Relaxed surfaces of NbW2Mo8 (C2/m)

Miller indices refer to the conventional cell with roughly a = 13.1 Å, b = 4.5 Å, c = 6.9 Å, beta = 120.1°. A slab's termination, or an adsorbate's site, needn't be the most stable one. Unless it was free, the lattice is the bulk crystal's, which may come from another functional.

A (31-1) slab (32 Mo, 4 Nb and 8 W atoms), relaxed in r2SCAN with the first 16 atoms held:
44
Lattice="7.0798 0 0 2.119 7.9456 0 0 0 26.9051" pbc="T T F"
Mo 7.071 6.301 11.34
Mo 4.942 1.52 11.608
Mo 4.953 4.683 11.887
W 4.949 7.825 12.178
W 2.833 3.023 12.471
Mo 2.829 6.165 12.763
Mo 0.721 1.383 13.041
Mo 7.79 4.547 13.309
Mo 7.777 7.689 13.596
Nb 5.663 2.903 13.876
Mo 5.669 6.061 14.156
Mo 3.536 1.258 14.443
Mo 3.526 4.422 14.711
Mo 3.537 7.586 14.99
W 1.414 2.782 15.281
W 8.496 5.925 15.574
Mo 3.444 1.856 7.618
Nb 3.52 5.041 7.806
Mo 1.47 0.312 8.12
Mo 1.454 3.414 8.307
Mo 8.52 6.549 8.562
Mo 6.46 1.806 8.804
W 6.438 4.942 9.132
W 4.275 0.127 9.345
Mo 4.248 3.261 9.613
Mo 4.279 6.423 9.915
Mo 2.124 1.653 10.234
Mo 2.124 4.783 10.499
Nb 9.195 7.937 10.774
Mo 7.073 3.165 11.033
Mo 6.393 1.11 15.876
Mo 6.379 4.292 16.129
Mo 6.369 7.454 16.375
Mo 4.241 2.65 16.675
Nb 4.219 5.81 17.022
Mo 2.133 1.003 17.315
Mo 2.096 4.108 17.576
Mo 2.035 7.328 17.778
Mo 7.018 2.555 18.067
W 7.025 5.681 18.293
W 4.908 0.846 18.572
Mo 4.951 3.935 18.811
Mo 5.154 7.19 19.1
Mo 2.892 2.338 19.286
